Relaxed structures: BaSn0.25Ti0.75O3/BaTiO3 on BaSn0.25Ti0.75O3(001)

Each layer is strained to the substrate's lattice, and an alloy is one ordered cell. In a superlattice, the layers' middles were held while the interfaces relaxed.

A superlattice of the two layers (Ba24O72Sn3Ti21), relaxed in r2SCAN:
120
Lattice="5.697 0 0 0 5.697 0 0.0003 -0.0005 47.9642" pbc="T T T"
Sn 5.692 0 0.029
O 1.458 1.464 0.038
O 4.233 1.458 0.039
Ti 2.838 2.849 0.049
O 1.458 4.233 0.038
O 4.233 4.239 0.039
O 0.026 0 2.098
Ba 2.825 0 2.061
O 2.864 2.848 2.054
Ba 5.669 2.848 2.062
Ti 5.567 0 4.045
O 4.327 1.396 4.048
O 1.483 1.456 4.049
O 1.483 4.241 4.049
O 4.327 4.3 4.048
Ti 2.722 2.848 4.052
O 0.025 0 5.996
Ba 2.826 0 6.035
O 2.866 2.848 6.043
Ba 5.671 2.848 6.034
Sn 0 0 8.058
O 1.461 1.46 8.058
O 4.237 1.46 8.058
Ti 2.849 2.848 8.058
O 1.461 4.236 8.058
O 4.237 4.236 8.058
O 0 0 10.133
Ba 2.849 0 10.104
Ba 0 2.848 10.104
O 2.849 2.848 10.093
Ti 0 0 12.087
O 1.425 1.425 12.087
O 4.272 1.425 12.087
Ti 2.849 2.848 12.087
O 1.425 4.272 12.087
O 4.272 4.272 12.087
O 0 0 14.042
Ba 2.849 0 14.07
Ba 0 2.848 14.07
O 2.849 2.848 14.081
Sn 0.002 0 16.122
O 1.462 1.46 16.112
O 4.236 1.463 16.11
Ti 2.853 2.848 16.102
O 1.462 4.236 16.112
O 4.236 4.233 16.11
O 2.832 2.848 18.15
Ba 2.869 0 18.154
O 5.672 0 18.186
Ba 0.028 2.848 18.154
O 1.367 1.398 20.149
O 4.21 1.455 20.145
Ti 2.969 2.848 20.116
O 4.21 4.242 20.145
O 1.367 4.298 20.149
Ti 0.125 0 20.175
Ba 2.853 0 22.14
O 5.696 0 22.126
Ba 5.694 2.848 22.139
O 2.851 2.848 22.153
O 1.485 1.449 24.129
O 4.337 1.395 24.131
Ti 2.728 2.848 24.108
O 1.485 4.247 24.129
O 4.337 4.301 24.131
Ti 5.579 0 24.152
O 0 0 26.113
Ba 2.848 0 26.123
Ba 0.003 2.848 26.122
O 2.847 2.848 26.131
Ti 0.124 0 28.121
O 1.36 1.393 28.112
O 4.212 1.451 28.112
Ti 2.975 2.848 28.099
O 4.212 4.245 28.112
O 1.36 4.304 28.112
Ba 2.871 0 30.113
O 5.679 0 30.103
Ba 0.022 2.848 30.113
O 2.831 2.848 30.108
Ti 0 0 32.085
O 1.425 1.424 32.084
O 4.273 1.424 32.085
Ti 2.849 2.848 32.085
O 1.425 4.272 32.084
O 4.273 4.272 32.085
O 0 0 34.069
Ba 2.849 0 34.069
Ba 0 2.848 34.069
O 2.849 2.848 34.069
Ti 0 0 36.054
O 1.425 1.424 36.055
O 4.273 1.424 36.054
Ti 2.849 2.848 36.054
O 1.425 4.272 36.055
O 4.273 4.272 36.054
O 0 0 38.039
Ba 2.849 0 38.039
Ba 0 2.848 38.039
O 2.849 2.848 38.039
Ti 0.117 0 40.013
O 1.359 1.394 40.024
O 4.213 1.449 40.025
Ti 2.969 2.848 40.036
O 4.213 4.248 40.025
O 1.359 4.302 40.024
Ba 2.844 0 42.003
O 5.695 0 42.012
Ba 0.001 2.848 42.004
O 2.845 2.848 41.997
Ti 5.572 0 43.965
O 4.327 1.397 43.985
O 1.482 1.453 43.988
Ti 2.726 2.848 44.011
O 1.482 4.243 43.988
O 4.327 4.299 43.985
O 0.025 0 45.937
Ba 2.827 0 45.969
O 2.864 2.848 45.976
Ba 5.667 2.848 45.969
